Relaxed structures from a DFT study of an adlayer of Me-amd on Al-terminated RuAl(100)

They can include metastable forms and reference structures, such as a clean host or a free molecule. Learned potentials proposed many of the starting structures, and made any amorphous part.

A slab (Al72C28H63N14Ru54), relaxed in rev-vdW-DF2 with the first 72 atoms held:
231
Lattice="12.6974 0 0 0 12.6974 0 0 0 30" pbc="T T F"
Al 0 0 6
Al 4.233 0 6
Al 8.465 0 6
Al 2.116 2.116 6
Al 6.349 2.116 6
Al 10.581 2.116 6
Al 0 4.233 6
Al 4.233 4.233 6
Al 8.465 4.233 6
Al 2.116 6.349 6
Al 6.349 6.349 6
Al 10.581 6.349 6
Al 0 8.465 6
Al 4.233 8.465 6
Al 8.465 8.465 6
Al 2.116 10.581 6
Al 6.349 10.581 6
Al 10.581 10.581 6
Ru 2.116 0 7.496
Ru 6.349 0 7.496
Ru 10.581 0 7.496
Ru 0 2.116 7.496
Ru 4.233 2.116 7.496
Ru 8.465 2.116 7.496
Ru 2.116 4.233 7.496
Ru 6.349 4.233 7.496
Ru 10.581 4.233 7.496
Ru 0 6.349 7.496
Ru 4.233 6.349 7.496
Ru 8.465 6.349 7.496
Ru 2.116 8.465 7.496
Ru 6.349 8.465 7.496
Ru 10.581 8.465 7.496
Ru 0 10.581 7.496
Ru 4.233 10.581 7.496
Ru 8.465 10.581 7.496
Al 0 0 8.993
Al 4.233 0 8.993
Al 8.465 0 8.993
Al 2.116 2.116 8.993
Al 6.349 2.116 8.993
Al 10.581 2.116 8.993
Al 0 4.233 8.993
Al 4.233 4.233 8.993
Al 8.465 4.233 8.993
Al 2.116 6.349 8.993
Al 6.349 6.349 8.993
Al 10.581 6.349 8.993
Al 0 8.465 8.993
Al 4.233 8.465 8.993
Al 8.465 8.465 8.993
Al 2.116 10.581 8.993
Al 6.349 10.581 8.993
Al 10.581 10.581 8.993
Ru 2.116 0 10.489
Ru 6.349 0 10.489
Ru 10.581 0 10.489
Ru 0 2.116 10.489
Ru 4.233 2.116 10.489
Ru 8.465 2.116 10.489
Ru 2.116 4.233 10.489
Ru 6.349 4.233 10.489
Ru 10.581 4.233 10.489
Ru 0 6.349 10.489
Ru 4.233 6.349 10.489
Ru 8.465 6.349 10.489
Ru 2.116 8.465 10.489
Ru 6.349 8.465 10.489
Ru 10.581 8.465 10.489
Ru 0 10.581 10.489
Ru 4.233 10.581 10.489
Ru 8.465 10.581 10.489
Al 4.242 4.233 11.936
Al 2.117 6.354 11.925
Al 12.695 8.482 11.928
Al 12.684 0.027 11.986
Al 2.084 2.078 11.976
Al 6.337 2.104 11.974
Al 10.559 2.118 11.977
Al 8.481 4.207 11.989
Al 12.686 4.216 11.968
Al 10.564 6.34 11.955
Al 6.358 6.373 11.967
Al 4.272 8.475 11.957
Al 8.466 8.478 11.977
Al 2.154 10.611 11.97
Al 6.367 10.584 12.014
Al 10.593 10.578 11.99
Al 4.213 12.686 11.976
Al 8.45 12.68 11.992
Ru 2.148 4.227 13.447
Ru 6.359 0.017 13.535
Ru 0.001 2.135 13.545
Ru 4.16 2.14 13.478
Ru 6.335 4.223 13.457
Ru 4.275 6.333 13.486
Ru 12.655 6.333 13.459
Ru 8.471 6.353 13.477
Ru 2.134 8.493 13.454
Ru 10.588 8.451 13.499
Ru 0.086 10.636 13.499
Ru 10.533 12.667 13.52
Ru 8.382 2.091 13.6
Ru 10.571 4.252 13.551
Ru 6.429 8.483 13.592
Ru 8.509 10.539 13.607
Ru 4.237 10.574 13.555
Ru 2.039 12.678 13.66
Al 2.119 6.365 14.627
Al 0.023 8.454 14.642
Al 4.226 0.02 14.71
Al 10.545 2.126 14.707
Al 4.258 8.428 14.715
Al 6.185 2.163 14.93
Al 0.073 4.278 14.863
Al 4.256 4.25 14.872
Al 8.373 4.273 14.9
Al 6.409 6.309 14.872
Al 10.518 6.308 14.928
Al 10.729 10.557 14.912
Al 12.555 0.067 14.967
Al 2.063 2.214 14.965
Al 8.601 8.387 15.007
Al 6.374 10.621 14.958
Al 8.422 12.624 14.983
Al 2.167 10.431 15.075
H 1.985 12.447 16.595
N 0.633 4.615 16.716
N 5.607 2.292 16.842
N 4.497 4.306 16.811
N 7.968 4.361 16.84
H 3.727 6.242 16.824
N 6.683 6.289 16.803
H 12.514 6.552 16.78
H 11.434 8.402 16.765
N 11.56 10.487 16.75
N 12.109 0.019 16.914
N 1.884 2.669 16.922
N 10.286 6.201 16.907
H 1.574 6.534 16.915
H 0.414 9.051 16.897
N 6.432 10.857 16.921
H 5.868 0.272 16.972
H 7.89 2.299 17.027
H 10.937 4.227 17.028
N 9.152 8.214 16.971
H 4.571 9.941 17.01
N 8.236 12.322 16.95
H 9.829 0.904 17.136
H 12.039 2.094 17.081
H 8.871 10.238 17.097
N 2.235 10.441 17.105
C 0.65 5.988 17.201
H 5.15 7.679 17.151
H 6.775 8.349 17.151
C 12.051 9.195 17.195
H 3.394 1.331 17.293
H 9.457 2.973 17.407
C 2.32 11.837 17.443
C 8.378 3.15 17.513
C 5.098 3.345 17.495
C 1.263 3.712 17.474
C 3.926 5.419 17.524
C 7.353 5.36 17.488
C 6.187 7.477 17.462
C 11.917 11.536 17.501
C 9.775 7.217 17.601
C 7.338 11.57 17.595
C 5.801 1.121 17.654
C 12.108 1.215 17.74
C 10.677 5.048 17.704
C 5.317 10.352 17.699
H 3.357 12.148 17.663
C 9.21 0.282 17.786
C 8.97 9.397 17.78
C 2.655 1.894 17.86
H 2.97 5.135 17.974
N 2.449 8.315 18.082
C 2.477 9.62 18.175
H 4.965 0.916 18.345
H 6.71 1.185 18.268
H 0.328 1.302 18.33
H 11.538 5.252 18.349
H 4.57 5.82 18.314
H 0.616 6.077 18.297
H 12.061 9.068 18.288
H 4.839 11.162 18.269
H 1.697 12.105 18.305
H 9.868 12.258 18.292
H 9.864 4.719 18.357
H 8.076 9.315 18.418
H 5.591 9.566 18.42
H 9.829 9.614 18.429
H 2.062 1.195 18.468
H 11.269 1.253 18.451
H 8.759 0.923 18.565
H 3.169 2.542 18.565
H 8.137 3.114 18.587
H 6.182 7.425 18.561
C 5.205 3.358 19.015
C 1.194 3.814 18.997
C 7.427 5.511 18.998
C 12.084 11.365 19.002
C 10.036 7.293 19.101
C 7.361 11.534 19.115
H 2.415 6.522 19.159
H 7.862 6.481 19.244
H 0.302 10.804 19.228
H 6.258 3.317 19.316
H 0.387 4.486 19.308
C 2.612 7.585 19.323
H 11.044 7.705 19.273
H 0.978 2.824 19.422
H 11.243 10.797 19.43
H 4.745 2.473 19.47
H 2.121 4.16 19.48
H 4.741 4.237 19.47
H 8.038 4.743 19.481
H 6.435 5.499 19.463
H 6.773 10.705 19.518
H 8.39 11.429 19.483
H 12.147 12.326 19.524
H 10.019 6.307 19.571
H 9.323 7.934 19.629
C 2.787 10.227 19.552
H 2.985 11.3 19.566
H 6.964 12.463 19.553
H 3.638 7.652 19.748
H 3.666 9.721 19.978
H 1.917 7.909 20.126
H 1.961 10.03 20.256

A slab (Al72C28H63N14Ru54), relaxed in rev-vdW-DF2 with the first 72 atoms held:
231
Lattice="12.6974 0 0 0 12.6974 0 0 0 30" pbc="T T F"
Al 0 0 6
Al 4.233 0 6
Al 8.465 0 6
Al 2.116 2.116 6
Al 6.349 2.116 6
Al 10.581 2.116 6
Al 0 4.233 6
Al 4.233 4.233 6
Al 8.465 4.233 6
Al 2.116 6.349 6
Al 6.349 6.349 6
Al 10.581 6.349 6
Al 0 8.465 6
Al 4.233 8.465 6
Al 8.465 8.465 6
Al 2.116 10.581 6
Al 6.349 10.581 6
Al 10.581 10.581 6
Ru 2.116 0 7.496
Ru 6.349 0 7.496
Ru 10.581 0 7.496
Ru 0 2.116 7.496
Ru 4.233 2.116 7.496
Ru 8.465 2.116 7.496
Ru 2.116 4.233 7.496
Ru 6.349 4.233 7.496
Ru 10.581 4.233 7.496
Ru 0 6.349 7.496
Ru 4.233 6.349 7.496
Ru 8.465 6.349 7.496
Ru 2.116 8.465 7.496
Ru 6.349 8.465 7.496
Ru 10.581 8.465 7.496
Ru 0 10.581 7.496
Ru 4.233 10.581 7.496
Ru 8.465 10.581 7.496
Al 0 0 8.993
Al 4.233 0 8.993
Al 8.465 0 8.993
Al 2.116 2.116 8.993
Al 6.349 2.116 8.993
Al 10.581 2.116 8.993
Al 0 4.233 8.993
Al 4.233 4.233 8.993
Al 8.465 4.233 8.993
Al 2.116 6.349 8.993
Al 6.349 6.349 8.993
Al 10.581 6.349 8.993
Al 0 8.465 8.993
Al 4.233 8.465 8.993
Al 8.465 8.465 8.993
Al 2.116 10.581 8.993
Al 6.349 10.581 8.993
Al 10.581 10.581 8.993
Ru 2.116 0 10.489
Ru 6.349 0 10.489
Ru 10.581 0 10.489
Ru 0 2.116 10.489
Ru 4.233 2.116 10.489
Ru 8.465 2.116 10.489
Ru 2.116 4.233 10.489
Ru 6.349 4.233 10.489
Ru 10.581 4.233 10.489
Ru 0 6.349 10.489
Ru 4.233 6.349 10.489
Ru 8.465 6.349 10.489
Ru 2.116 8.465 10.489
Ru 6.349 8.465 10.489
Ru 10.581 8.465 10.489
Ru 0 10.581 10.489
Ru 4.233 10.581 10.489
Ru 8.465 10.581 10.489
Al 6.313 2.106 11.925
Al 8.498 4.248 11.917
Al 6.359 6.375 11.941
Al 8.48 8.462 11.943
Al 8.441 12.678 11.937
Al 0.026 0.024 12.002
Al 4.205 0.017 12.001
Al 2.084 2.123 12.001
Al 10.6 2.112 11.955
Al 0.04 4.228 12.021
Al 4.193 4.233 11.983
Al 2.115 6.333 11.997
Al 10.619 6.331 12.005
Al -0.001 8.429 11.985
Al 4.226 8.5 11.978
Al 2.121 10.597 11.981
Al 6.321 10.589 11.957
Al 10.588 10.552 11.96
Ru 8.445 2.089 13.396
Ru 6.364 4.277 13.411
Ru 6.308 0.001 13.528
Ru 4.223 2.15 13.532
Ru 10.617 4.177 13.524
Ru 4.27 6.363 13.485
Ru 8.477 6.355 13.497
Ru 2.121 8.472 13.485
Ru 6.32 8.47 13.491
Ru 8.489 10.59 13.466
Ru 12.688 10.562 13.469
Ru 10.556 12.684 13.456
Ru 12.602 2.12 13.63
Ru 0.061 6.313 13.622
Ru 10.64 8.422 13.565
Ru 4.159 10.659 13.608
Ru 2.104 12.67 13.622
Ru 2.141 4.287 13.671
Al 8.455 4.219 14.627
Al 2.063 2.123 14.719
Al 6.37 2.146 14.662
Al 8.472 8.491 14.661
Al 6.342 10.576 14.697
Al 8.464 12.672 14.814
Al 4.428 4.303 14.948
Al 10.615 6.257 14.91
Al 6.358 6.41 14.892
Al 0.083 8.451 14.946
Al 4.196 8.498 14.876
Al 10.621 10.561 14.875
Al 12.573 12.631 14.922
Al 10.382 2.042 14.957
Al 2.278 6.43 14.99
Al 1.986 10.548 14.983
Al 4.237 0.127 15.115
Al 12.645 4.229 15.086
H 3.35 2.641 16.498
H 9.544 4.074 16.688
H 8.862 7.156 16.738
H 8.155 10.561 16.743
N 8.524 12.595 16.748
H 1.988 1.507 16.795
N 9.445 2.009 16.799
N 3.985 8.56 16.813
H 4.115 10.638 16.844
N 10.821 10.576 16.824
N 11.968 12.584 16.826
H 12.602 1.83 16.854
H 7.896 3.457 16.949
N 5.408 4.336 16.883
N 10.488 5.903 16.856
H 0.169 6.427 16.947
N 2.909 6.513 16.89
N 6.298 6.477 16.861
N 0.464 8.452 16.885
H 6.884 8.47 16.918
H 10.53 8.545 16.883
N 1.539 10.486 16.915
H 5.433 2.23 16.95
H 2.209 4.588 17.04
N 3.949 0.726 17.131
C 3.005 1.812 17.146
N 12.207 4.342 17.141
H 1.978 12.473 17.107
C 8.964 3.31 17.212
C 8.799 0.995 17.421
C 7.973 11.423 17.399
C 5.966 5.372 17.526
C 9.353 6.526 17.486
C 3.496 7.542 17.516
C 4.406 9.783 17.465
C 11.309 11.626 17.48
C 12.253 1.08 17.572
C 5.52 3.095 17.625
C 11.201 5.078 17.631
C 0.189 7.263 17.645
C 6.668 7.657 17.627
C 10.424 9.397 17.563
C 0.998 9.46 17.561
H 5.498 9.855 17.581
H 6.889 11.563 17.563
C 2.671 5.336 17.692
H 1.129 3.167 17.761
H 8.601 5.788 17.806
C 1.827 11.617 17.754
H 9.378 9.424 17.913
H 11.353 1.499 18.044
H 2.844 2.268 18.129
H 6.478 3.004 18.146
H 3.592 4.894 18.097
C 0.282 3.69 18.197
H 11.927 7.326 18.18
H 0.33 0.942 18.348
H 9.057 3.512 18.292
H 7.547 7.519 18.269
H 5.859 7.995 18.278
C 4.332 0.321 18.385
H 4.732 2.981 18.39
H 0.967 7.048 18.382
H 9.623 7.156 18.351
H 11.066 9.202 18.434
H 8.452 11.213 18.368
H 2.733 11.46 18.352
H 1.013 11.844 18.449
H 2.003 5.532 18.541
H 3.958 9.925 18.455
N 5.376 12.259 18.545
H 12.39 2.966 18.77
C 8.334 1.139 18.858
H 7.27 1.417 18.889
H 0.673 4.411 18.93
C 6.28 5.25 19.011
C 3.62 7.474 19.027
C 11.078 11.795 18.968
C 10.918 5.014 19.125
C 0.981 9.483 19.081
H 10.457 12.683 19.139
H 7.215 4.687 19.167
H 4.179 6.576 19.315
H 8.397 0.18 19.384
H 2.466 0.927 19.426
H 8.92 1.882 19.416
H 9.97 5.475 19.403
H 0.29 10.256 19.439
H 10.575 10.936 19.421
H 10.908 3.978 19.488
H 5.492 4.701 19.545
H 6.406 6.226 19.487
H 2.634 7.38 19.505
H 4.125 8.341 19.461
H 0.657 8.54 19.523
H 1.968 9.743 19.488
H 12.012 11.989 19.517
C 3.53 0.751 19.622
H 11.716 5.534 19.682
H 6.604 11.101 19.759
C 5.714 11.746 19.85
H 3.949 1.668 20.07
H 4.92 11.114 20.303
H 3.592 12.667 20.389
H 5.958 12.529 20.597

A slab (Al72C32H72N16Ru54), relaxed in rev-vdW-DF2 with the first 72 atoms held:
246
Lattice="12.6974 0 0 0 12.6974 0 0 0 30" pbc="T T F"
Al 0 0 6
Al 4.233 0 6
Al 8.465 0 6
Al 2.116 2.116 6
Al 6.349 2.116 6
Al 10.581 2.116 6
Al 0 4.233 6
Al 4.233 4.233 6
Al 8.465 4.233 6
Al 2.116 6.349 6
Al 6.349 6.349 6
Al 10.581 6.349 6
Al 0 8.465 6
Al 4.233 8.465 6
Al 8.465 8.465 6
Al 2.116 10.581 6
Al 6.349 10.581 6
Al 10.581 10.581 6
Ru 2.116 0 7.496
Ru 6.349 0 7.496
Ru 10.581 0 7.496
Ru 0 2.116 7.496
Ru 4.233 2.116 7.496
Ru 8.465 2.116 7.496
Ru 2.116 4.233 7.496
Ru 6.349 4.233 7.496
Ru 10.581 4.233 7.496
Ru 0 6.349 7.496
Ru 4.233 6.349 7.496
Ru 8.465 6.349 7.496
Ru 2.116 8.465 7.496
Ru 6.349 8.465 7.496
Ru 10.581 8.465 7.496
Ru 0 10.581 7.496
Ru 4.233 10.581 7.496
Ru 8.465 10.581 7.496
Al 0 0 8.993
Al 4.233 0 8.993
Al 8.465 0 8.993
Al 2.116 2.116 8.993
Al 6.349 2.116 8.993
Al 10.581 2.116 8.993
Al 0 4.233 8.993
Al 4.233 4.233 8.993
Al 8.465 4.233 8.993
Al 2.116 6.349 8.993
Al 6.349 6.349 8.993
Al 10.581 6.349 8.993
Al 0 8.465 8.993
Al 4.233 8.465 8.993
Al 8.465 8.465 8.993
Al 2.116 10.581 8.993
Al 6.349 10.581 8.993
Al 10.581 10.581 8.993
Ru 2.116 0 10.489
Ru 6.349 0 10.489
Ru 10.581 0 10.489
Ru 0 2.116 10.489
Ru 4.233 2.116 10.489
Ru 8.465 2.116 10.489
Ru 2.116 4.233 10.489
Ru 6.349 4.233 10.489
Ru 10.581 4.233 10.489
Ru 0 6.349 10.489
Ru 4.233 6.349 10.489
Ru 8.465 6.349 10.489
Ru 2.116 8.465 10.489
Ru 6.349 8.465 10.489
Ru 10.581 8.465 10.489
Ru 0 10.581 10.489
Ru 4.233 10.581 10.489
Ru 8.465 10.581 10.489
Al 2.139 2.124 11.938
Al 6.34 2.088 11.948
Al 10.567 2.093 11.934
Al 0.006 12.676 11.928
Al 4.231 0.019 11.957
Al 0.029 4.255 11.956
Al 4.231 4.261 11.995
Al 8.457 4.262 11.965
Al 2.118 6.346 11.973
Al 6.35 6.357 11.99
Al 10.572 6.377 11.989
Al 12.677 8.448 11.972
Al 4.249 8.503 12.009
Al 8.45 8.466 12.005
Al 6.372 10.539 11.995
Al 2.14 10.58 11.977
Al 10.574 10.55 11.987
Al 8.435 12.683 11.961
Ru 12.694 2.109 13.395
Ru 10.594 4.221 13.418
Ru 4.233 2.132 13.522
Ru 8.477 2.125 13.472
Ru 2.132 4.244 13.537
Ru 6.357 4.236 13.478
Ru 2.128 8.48 13.486
Ru 8.491 10.554 13.537
Ru 12.676 10.578 13.485
Ru 2.158 12.686 13.492
Ru 10.577 12.666 13.492
Ru 12.667 6.315 13.558
Ru 4.243 6.408 13.57
Ru 8.465 6.385 13.566
Ru 6.323 8.432 13.611
Ru 10.548 8.453 13.598
Ru 4.304 10.67 13.588
Ru 6.256 12.608 13.577
Al 0.012 0.013 14.679
Al 2.087 2.104 14.698
Al 6.374 2.113 14.668
Al 0.014 8.471 14.747
Al 8.439 12.688 14.701
Al 10.595 2.139 14.784
Al 2.102 6.375 14.785
Al 2.123 10.59 14.836
Al 12.659 4.143 14.876
Al 8.512 4.241 14.858
Al 6.341 6.272 14.937
Al 4.271 4.262 14.952
Al 10.559 6.21 14.97
Al 8.481 8.501 15.038
Al 4.139 8.616 15.041
Al 6.45 10.474 15.045
Al 10.576 10.617 15.089
Al 4.115 0.145 15.156
H 5.772 2.098 16.58
H 11.742 8.537 16.622
H 6.508 0.456 16.69
N 10.836 2.14 16.672
N 0.022 3.481 16.709
H 2.004 4.051 16.717
N 2.186 10.722 16.73
H 9.308 0.711 16.783
N 8.756 4.186 16.776
N 6.251 5.886 16.833
H 2.795 7.021 16.809
H 0.352 9.737 16.798
H 0.297 11.664 16.789
N 4.495 4.378 16.92
N 10.59 5.603 16.868
H 1.348 5.966 16.851
H 6.819 3.53 16.988
H 8.146 6.609 16.97
N 8.537 8.849 16.982
N 3.744 9.017 16.965
N 6.654 10.186 16.961
N 11.027 10.471 17.01
H 12.291 6.792 17.111
H 1.688 0.033 17.184
N 4.444 0.651 17.245
C 5.789 1.145 17.171
H 10.235 7.732 17.157
C 12.059 9.451 17.17
H 4.968 11.364 17.158
H 3.53 2.583 17.28
C 11.878 2.645 17.314
H 5.034 7.457 17.308
C 1.283 11.719 17.293
C 10.096 1.156 17.406
H 8.021 2.301 17.395
C 1.289 3.572 17.39
C 7.786 3.369 17.468
C 9.751 4.75 17.461
C 5.354 5.198 17.524
C 2.069 6.537 17.505
C 2.905 9.911 17.519
C 7.302 6.446 17.633
C 7.608 9.544 17.635
H 10.753 0.337 17.694
H 1.662 2.575 17.669
C 11.665 6.123 17.703
C 3.961 3.401 17.848
C 9.519 8.2 17.818
C 5.777 10.983 17.774
C 4.467 8.17 17.898
H 2.65 5.762 18.031
H 6.213 1.463 18.13
H 12.322 5.326 18.069
H 7.004 7.395 18.078
H 12.22 9.08 18.193
C 10.505 10.946 18.195
N 9.3 11.459 18.248
H 6.338 11.824 18.19
H 9.608 1.563 18.3
H 1.239 4.177 18.311
N 1.417 7.52 18.261
H 7.614 5.769 18.437
H 1.077 11.558 18.357
H 4.764 2.979 18.47
H 7.664 3.619 18.532
H 3.216 3.806 18.547
H 9.108 7.414 18.471
H 5.172 8.726 18.523
H 10.05 8.892 18.477
C 3.963 0.671 18.554
H 0.085 1.24 18.634
H 11.315 6.697 18.576
H 3.789 7.631 18.573
H 5.317 10.451 18.615
C 12.184 2.163 18.712
N 2.715 0.913 18.823
C 9.912 4.484 18.944
C 5.335 5.312 19.038
C 2.795 10.08 19.011
H 10.964 4.492 19.241
C 7.541 9.476 19.153
H 11.28 1.929 19.281
H 0.077 2.883 19.287
H 9.482 3.527 19.252
H 2.944 11.135 19.27
H 7.99 12.684 19.325
H 4.314 5.206 19.421
H 5.719 6.282 19.368
H 1.796 9.763 19.364
H 12.266 10.352 19.43
H 5.955 0.331 19.542
H 5.941 4.529 19.523
H 9.421 5.282 19.529
C 1.072 7.336 19.54
H 6.887 8.65 19.476
C 11.361 10.964 19.452
C 8.931 12.133 19.482
H 8.521 9.303 19.601
H 3.521 9.478 19.564
H 7.132 10.387 19.589
H 11.639 12.011 19.672
H 9.68 0.169 19.836
C 4.9 0.503 19.757
H 2.163 5.434 19.822
N 0.321 8.269 20.112
H 1.177 0.888 20.246
C 2.274 0.892 20.202
H 10.774 10.619 20.318
H 8.77 11.451 20.337
H 4.827 1.385 20.414
C 1.518 6.133 20.368
H 4.557 12.342 20.356
H 0.643 5.567 20.732
H 2.613 0.015 20.786
H 2.613 1.791 20.758
H 2.063 6.468 21.265
C 12.673 8.141 21.507
H 12.1 7.218 21.748
H 12.037 8.992 21.8
H 0.849 8.15 22.195

A slab (Al72C32H72N16Ru54), relaxed in rev-vdW-DF2 with the first 72 atoms held:
246
Lattice="12.6974 0 0 0 12.6974 0 0 0 30" pbc="T T F"
Al 0 0 6
Al 4.233 0 6
Al 8.465 0 6
Al 2.116 2.116 6
Al 6.349 2.116 6
Al 10.581 2.116 6
Al 0 4.233 6
Al 4.233 4.233 6
Al 8.465 4.233 6
Al 2.116 6.349 6
Al 6.349 6.349 6
Al 10.581 6.349 6
Al 0 8.465 6
Al 4.233 8.465 6
Al 8.465 8.465 6
Al 2.116 10.581 6
Al 6.349 10.581 6
Al 10.581 10.581 6
Ru 2.116 0 7.496
Ru 6.349 0 7.496
Ru 10.581 0 7.496
Ru 0 2.116 7.496
Ru 4.233 2.116 7.496
Ru 8.465 2.116 7.496
Ru 2.116 4.233 7.496
Ru 6.349 4.233 7.496
Ru 10.581 4.233 7.496
Ru 0 6.349 7.496
Ru 4.233 6.349 7.496
Ru 8.465 6.349 7.496
Ru 2.116 8.465 7.496
Ru 6.349 8.465 7.496
Ru 10.581 8.465 7.496
Ru 0 10.581 7.496
Ru 4.233 10.581 7.496
Ru 8.465 10.581 7.496
Al 0 0 8.993
Al 4.233 0 8.993
Al 8.465 0 8.993
Al 2.116 2.116 8.993
Al 6.349 2.116 8.993
Al 10.581 2.116 8.993
Al 0 4.233 8.993
Al 4.233 4.233 8.993
Al 8.465 4.233 8.993
Al 2.116 6.349 8.993
Al 6.349 6.349 8.993
Al 10.581 6.349 8.993
Al 0 8.465 8.993
Al 4.233 8.465 8.993
Al 8.465 8.465 8.993
Al 2.116 10.581 8.993
Al 6.349 10.581 8.993
Al 10.581 10.581 8.993
Ru 2.116 0 10.489
Ru 6.349 0 10.489
Ru 10.581 0 10.489
Ru 0 2.116 10.489
Ru 4.233 2.116 10.489
Ru 8.465 2.116 10.489
Ru 2.116 4.233 10.489
Ru 6.349 4.233 10.489
Ru 10.581 4.233 10.489
Ru 0 6.349 10.489
Ru 4.233 6.349 10.489
Ru 8.465 6.349 10.489
Ru 2.116 8.465 10.489
Ru 6.349 8.465 10.489
Ru 10.581 8.465 10.489
Ru 0 10.581 10.489
Ru 4.233 10.581 10.489
Ru 8.465 10.581 10.489
Al 2.096 2.131 11.948
Al 2.117 10.58 11.95
Al 6.355 10.56 11.945
Al 4.235 12.692 11.94
Al 12.692 0.013 11.953
Al 6.35 2.11 11.95
Al 10.583 2.159 11.993
Al 4.227 4.238 11.952
Al 8.483 4.231 11.986
Al 12.668 4.257 12.009
Al 2.07 6.343 11.983
Al 10.574 6.336 12.012
Al 6.377 6.355 11.981
Al 8.477 8.438 11.98
Al 0.007 8.472 11.98
Al 4.239 8.45 11.95
Al 10.586 10.564 11.966
Al 8.496 12.696 11.956
Ru 10.626 0.019 13.501
Ru 8.472 2.095 13.479
Ru 12.647 2.09 13.542
Ru 4.235 2.155 13.487
Ru 6.344 4.219 13.458
Ru 2.144 4.263 13.522
Ru 4.219 6.341 13.466
Ru 6.292 8.426 13.546
Ru 2.133 8.468 13.466
Ru 4.229 10.518 13.491
Ru 0.02 10.623 13.503
Ru 8.488 10.609 13.499
Ru 2.074 12.692 13.467
Ru 6.403 12.688 13.468
Ru 8.482 6.268 13.625
Ru 12.634 6.438 13.645
Ru 10.667 8.44 13.574
Ru 10.491 4.277 13.697
Al 4.241 12.687 14.617
Al 2.107 2.127 14.679
Al 12.692 4.245 14.734
Al 8.458 8.466 14.656
Al 6.344 10.571 14.712
Al 6.342 2.092 14.819
Al 2.146 10.596 14.834
Al 10.622 10.616 14.772
Al 8.535 0.027 14.933
Al 6.29 6.28 14.885
Al 2.126 6.389 14.878
Al 10.524 2.077 14.967
Al 4.301 4.279 14.963
Al 4.136 8.368 15.013
Al 8.285 4.056 15.061
Al 0.184 8.629 15.05
Al 0.012 12.688 15.092
Al 10.512 6.44 15.234
H 2.223 1.218 16.546
H 8.787 8.679 16.629
H 3.226 12.445 16.552
N 6.324 1.903 16.707
N 2.257 10.66 16.725
N 6.153 6.14 16.8
N 2.267 6.365 16.789
H 5.734 12.595 16.767
N 8.795 0.044 16.862
H 4.426 1.094 16.93
N 10.379 1.776 16.877
N 4.6 4.42 16.917
N 0.683 8.99 16.938
H 10.47 9.171 16.891
H 7.538 11.072 16.935
N 0.4 0.284 17.017
N 7.883 3.568 16.985
H 1.694 4.354 16.951
N 3.866 8.058 16.975
H 6.843 8.092 17.041
H 0.946 2.353 17.071
H 3.207 2.901 17.103
H 11.669 3.415 17.096
C 5.462 0.866 17.221
C 1.361 1.342 17.242
H 0.367 5.512 17.187
H 8.079 6.832 17.184
N 10.124 7.076 17.167
C 9.699 8.453 17.234
H 9.654 4.586 17.3
H 12.314 7.265 17.286
H 5.322 9.534 17.278
C 3.18 11.619 17.277
C 1.435 5.331 17.385
C 7.045 7.086 17.435
H 4.197 11.235 17.405
C 9.614 0.882 17.519
C 7.076 2.642 17.516
C 5.457 5.261 17.517
C 3.076 7.121 17.532
C 1.538 9.858 17.496
C 8.076 11.731 17.639
C 11.237 2.609 17.707
C 3.863 3.485 17.757
C 8.742 4.336 17.849
C 0.021 8.097 17.857
C 4.657 8.895 17.881
N 11.662 11.448 18.021
C 12.595 12.362 18.138
H 1.849 1.332 18.226
H 12.045 2.034 18.161
H 8.287 5.28 18.165
H 9.387 8.756 18.24
H 8.759 11.084 18.205
H 2.904 12.084 18.232
H 5.443 0.71 18.307
H 4.484 2.762 18.293
H 7.321 12.138 18.328
C 10.44 6.543 18.407
H 11.887 8.588 18.38
H 10.7 3.103 18.515
H 3.22 3.976 18.5
H 1.527 5.248 18.473
N 11.306 5.581 18.473
H 6.956 7.133 18.528
H 4.059 9.567 18.505
H 0.681 7.674 18.62
H 5.3 8.315 18.553
H 9.053 3.805 18.756
C 9.677 0.89 19.028
C 6.962 2.381 19.008
C 5.675 5.22 19.019
C 3.089 6.877 19.033
C 1.72 9.895 18.994
H 10.232 10.267 18.983
H 7.198 1.335 19.233
H 6.709 4.939 19.243
H 3.373 5.843 19.246
C 11.121 10.855 19.232
H 5.928 2.513 19.349
H 2.395 10.692 19.318
H 10.708 0.759 19.366
H 9.358 1.864 19.414
H 2.139 8.956 19.36
C 0.439 0.091 19.502
H 9.053 0.123 19.491
H 5.019 4.509 19.527
H 5.519 6.203 19.475
H 2.09 6.998 19.471
H 8.812 7.547 19.521
H 0.763 10.016 19.507
H 1.539 0.039 19.572
H 7.596 3.021 19.624
H 12.473 4.283 19.616
H 3.77 7.537 19.574
H 0.177 1.135 19.739
C 9.785 7.067 19.679
H 11.804 10.152 19.743
C 11.69 5.044 19.76
H 6.502 10.161 19.816
N 5.158 11.751 19.93
H 10.81 11.574 20.007
N 3.705 0.834 20.09
H 2.412 2.464 20.245
H 10.435 7.79 20.199
H 10.863 4.549 20.312
H 0.036 12.164 20.305
H 12.103 5.815 20.441
H 9.628 6.23 20.374
C 6.125 10.887 20.559
C 4.619 0.036 20.658
C 3.148 1.918 20.864
H 7.023 11.408 20.968
H 3.892 2.679 21.197
H 5.717 10.286 21.405
H 2.602 1.602 21.78
C 5.079 0.235 22.101
H 6.159 0.458 22.133
H 4.553 1.043 22.62
H 4.94 12.007 22.682
